Relaxed point defects in CdMg2Zn2S5 (Cmc21)

Each is one defect in a periodic cell, named by the atoms that it adds and removes. Nearby atoms may have rearranged, and its site needn't be the most stable one. Unless it was free, the lattice is the bulk crystal's, which may come from another functional.

One Cd vacancy (Cd7Mg16S40Zn16), relaxed in r2SCAN:
79
Lattice="-9.8657 -3.4451 -6.4412 9.8657 3.4451 -6.4412 9.8657 -10.3354 -12.8824" pbc="T T T"
Zn 7.964 -9.2 -22.604
Zn 11.765 -9.134 -22.592
S 7.861 -9.331 -20.253
S 11.967 -9.318 -20.243
S 4.135 -9.056 -20.159
Cd 9.907 -8.082 -19.493
Mg 13.843 -8.029 -19.366
Mg 3.924 -11.317 -19.343
Mg 6.096 -7.989 -19.281
S 9.741 -8.182 -16.97
S 2.037 -7.957 -17.045
S 11.926 -4.502 -17.002
S -0.003 -11.65 -16.94
S 3.858 -11.497 -16.898
S 13.731 -8.023 -16.915
S 3.844 -4.605 -16.861
S 7.909 -4.518 -16.92
S 5.999 -8.038 -16.848
Cd 0.052 -9.305 -16.202
Mg 13.894 -5.701 -16.162
Mg 3.956 -9.17 -16.12
Zn 11.73 -8.954 -16.122
Zn 1.963 -5.815 -16.117
Cd 9.949 -5.831 -16.106
Mg 5.921 -5.712 -16.145
Zn 7.855 -9.252 -16.008
S 11.52 -8.333 -13.814
S 2.011 -5.853 -13.768
S 11.863 -2.54 -13.753
S 7.953 -9.257 -13.746
S 3.898 -9.143 -13.669
S 10.493 -6.483 -13.655
S -2.076 -5.847 -13.719
S 5.954 -5.73 -13.673
S 7.803 -2.363 -13.743
S -3.837 -9.121 -13.618
S 0.015 -9.05 -13.631
S 3.849 -2.271 -13.631
S -0.051 -2.203 -13.566
Mg 6.034 -8.115 -12.924
Zn 1.988 -8.033 -12.901
Zn 12.006 -4.767 -12.948
Cd -0.035 -4.662 -12.856
Mg 3.902 -4.644 -12.866
Zn -1.919 -8.01 -12.846
Cd 9.908 -1.221 -12.836
Mg 5.879 -1.092 -12.843
Zn 7.396 -4.317 -12.685
Zn 1.899 -1.597 -12.646
S 6.051 -8.031 -10.475
S 7.841 -4.482 -10.492
S -2.069 -1.066 -10.538
S 2.049 -1.067 -10.466
S -3.886 -4.636 -10.394
S 3.865 -4.625 -10.406
S 5.981 -1.191 -10.398
S 0 -4.693 -10.302
S 9.867 -1.245 -10.301
Zn -1.973 -5.783 -9.677
Zn 1.959 -5.809 -9.652
Mg -5.967 -5.715 -9.677
Mg -3.988 -2.281 -9.676
Mg 5.919 -5.76 -9.629
Mg 3.954 -2.315 -9.577
Zn 7.9 -2.303 -9.611
Cd -0.051 -2.227 -9.587
Mg 5.877 1.154 -9.643
S -3.961 -2.255 -7.215
S 6.005 1.14 -7.199
S 3.812 -2.322 -7.129
S -0.013 -2.201 -7.043
Mg 3.91 -4.679 -6.435
Mg 5.866 -1.166 -6.41
Zn -2.02 -1.117 -6.429
Zn 1.949 -1.076 -6.357
Zn 7.851 2.436 -6.447
S -2.089 -1.063 -4.099
S 2.03 -0.896 -3.989
Cd -0.006 -2.2 -3.249
